Relaxed crystal structures

LaGdCuO4 (I4mm), relaxed in r2SCAN:
{"group": "I4mm", "cell": {"a": 3.932, "c": 12.265}, "sites": [["Gd", "2a", 0, 0, 0.3522], ["La", "2a", 0, 0, 0.6507], ["Cu", "2a", 0, 0, -0.0056], ["O", "4b", 0, 0.5, -0.0034], ["O", "4b", 0, 0.5, 0.2571]]}

Gd2WO6 (P2/c), relaxed in r2SCAN:
{"group": "P2/c", "cell": {"a": 8.246, "b": 5.621, "c": 5.355, "beta": 105.46}, "sites": [["Gd", "4g", 0.3522, 0.2481, 0.4397], ["W", "2e", 0, 0.6865, 0.25], ["O", "2f", 0.5, 0.0111, 0.25], ["O", "2f", 0.5, 0.5087, 0.25], ["O", "4g", 0.1367, 0.4139, 0.082], ["O", "4g", 0.1516, 0.1147, 0.6896]]}

LaGdCuO4 (Cmcm), relaxed in r2SCAN:
{"group": "Cmcm", "cell": {"a": 5.576, "b": 12.277, "c": 5.564}, "sites": [["Gd", "4c", 0, 0.0956, 0.25], ["La", "4c", 0, 0.3952, 0.25], ["Cu", "4c", 0, 0.7504, 0.25], ["O", "8d", 0.25, 0.25, 0], ["O", "8e", 0.2417, 0, 0]]}

La3GdO6 (P-3m1), relaxed in r2SCAN:
{"group": "P-3m1", "cell": {"a": 7.773, "c": 6.077}, "sites": [["Gd", "2d", "1/3", "2/3", 0.7399], ["La", "6i", 0.1678, 0.8322, 0.2427], ["O", "2d", "1/3", "2/3", 0.3617], ["O", "6i", 0.1708, 0.8292, 0.6488], ["O", "1a", 0, 0, 0], ["O", "3e", 0.5, 0, 0]]}

LaGdMoO6 (C222), relaxed in r2SCAN:
{"group": "C222", "cell": {"a": 15.853, "b": 5.667, "c": 5.689}, "sites": [["Gd", "4e", 0.3228, 0, 0], ["La", "4f", 0.1716, 0, 0.5], ["Mo", "2a", 0, 0, 0], ["Mo", "2c", 0.5, 0, 0.5], ["O", "8l", 0.0717, 0.175, 0.1667], ["O", "8l", 0.9279, 0.3326, 0.3269], ["O", "4k", 0.25, 0.25, 0.2485], ["O", "4k", 0.25, 0.25, 0.7645]]}

GdBiCuO4 (Cmcm), relaxed in r2SCAN:
{"group": "Cmcm", "cell": {"a": 5.52, "b": 12.148, "c": 5.52}, "sites": [["Gd", "4c", 0, 0.1073, 0.25], ["Bi", "4c", 0, 0.4051, 0.25], ["Cu", "4c", 0, 0.7504, 0.25], ["O", "8d", 0.25, 0.25, 0], ["O", "8e", 0.2455, 0, 0]]}

CaGdReO6 (C222), relaxed in r2SCAN:
{"group": "C222", "cell": {"a": 15.852, "b": 5.723, "c": 5.748}, "sites": [["Gd", "4e", 0.3125, 0, 0], ["Ca", "4f", 0.1878, 0, 0.5], ["Re", "2a", 0, 0, 0], ["Re", "2c", 0.5, 0, 0.5], ["O", "8l", 0.0686, 0.1687, 0.1653], ["O", "8l", 0.9313, 0.3337, 0.3326], ["O", "4k", 0.25, 0.25, 0.2435], ["O", "4k", 0.25, 0.25, 0.7622]]}
